Mn2Co3Ga (P-3m1)

The starting structure is a guess, made by putting other elements into another crystal's structure, and relaxing or resizing it with learned potentials.

PBEsol: plane-wave DFT (VASP), gave the structure
MACE-MPA-0: machine-learned potential, relaxed for itself

Computing times, on virtual CPUs of a shared Intel Xeon server
Method | k-points | One run
PBEsol (VASP) | 9×9×3 | not given
r2SCAN (GPAW) | 9×9×3 | 9.4 min on 8 CPUs
MACE-MPA-0 | n/a | under 1 s on 1 CPU
PBEsol+DMFT (w2dynamics) | 10×10×4 | not given
One run is the wall time to compute the 12-atom cell from scratch, at fixed geometry with those k-points, plus any analysis of its bands, orbitals and charges, which differs between methods. DMFT's k-points and times are for primitive cells, which can have fewer atoms, and one run covers its bands and all the iterations of its loop.

The formation energy's elemental references include antiferromagnetic fcc Mn. The density of states is a broadened average over interpolated bands, and can be 20% or more from the value at the Fermi level itself. The spins were started parallel, and another order may lie lower.

Property | Method and value
Formation energy (eV/atom) | PBEsol gives −0.161, MACE-MPA-0 gives −0.182
Spin moment per atom (μB) | PBEsol gives 1.33
Volume per atom (Å³) | PBEsol gives 11.13, MACE-MPA-0 gives 11.85
Bulk modulus (GPa) | MACE-MPA-0 gives 172
Density of states within 0.4 eV of E_F (states/eV per atom) | PBEsol gives 0.72

It has no band gap in PBEsol, and the states at the Fermi level are mainly Co d and Mn d. In Quantum ESPRESSO, PBEsol gives a density of states within 0.4 eV of E_F of 0.79 states/eV per atom. Dynamical mean-field theory (PBEsol+DMFT in w2dynamics; U = 7.3 eV and J = 0.88 eV on Co d; U = 6 eV and J = 0.76 eV on Mn d) describes the paramagnet at 600 K. Such results depend on U and J. The paramagnet is a bad metal, in which d electrons of Mn scatter too strongly to form quasiparticles, so it has no mass enhancement. It has unscreened d moments of up to 3.2 μB.

At 0 K, MACE-MPA-0 finds no imaginary vibration in a supercell of 48 atoms.

data_Mn2Co3Ga
_symmetry_space_group_name_H-M 'P-3m1'
_symmetry_Int_Tables_number 164
_cell_length_a 3.975
_cell_length_b 3.975
_cell_length_c 9.76
_cell_angle_alpha 90
_cell_angle_beta 90
_cell_angle_gamma 120
loop_
_atom_site_label
_atom_site_fract_x
_atom_site_fract_y
_atom_site_fract_z
Mn1 0 0 0
Mn2 0 0 0.5
Mn3 0.3333 0.6667 0.168
Co1 0 0 0.2455
Co2 0.3333 0.6667 0.4175
Co3 0.6667 0.3333 0.0798
Ga1 0.6667 0.3333 0.3329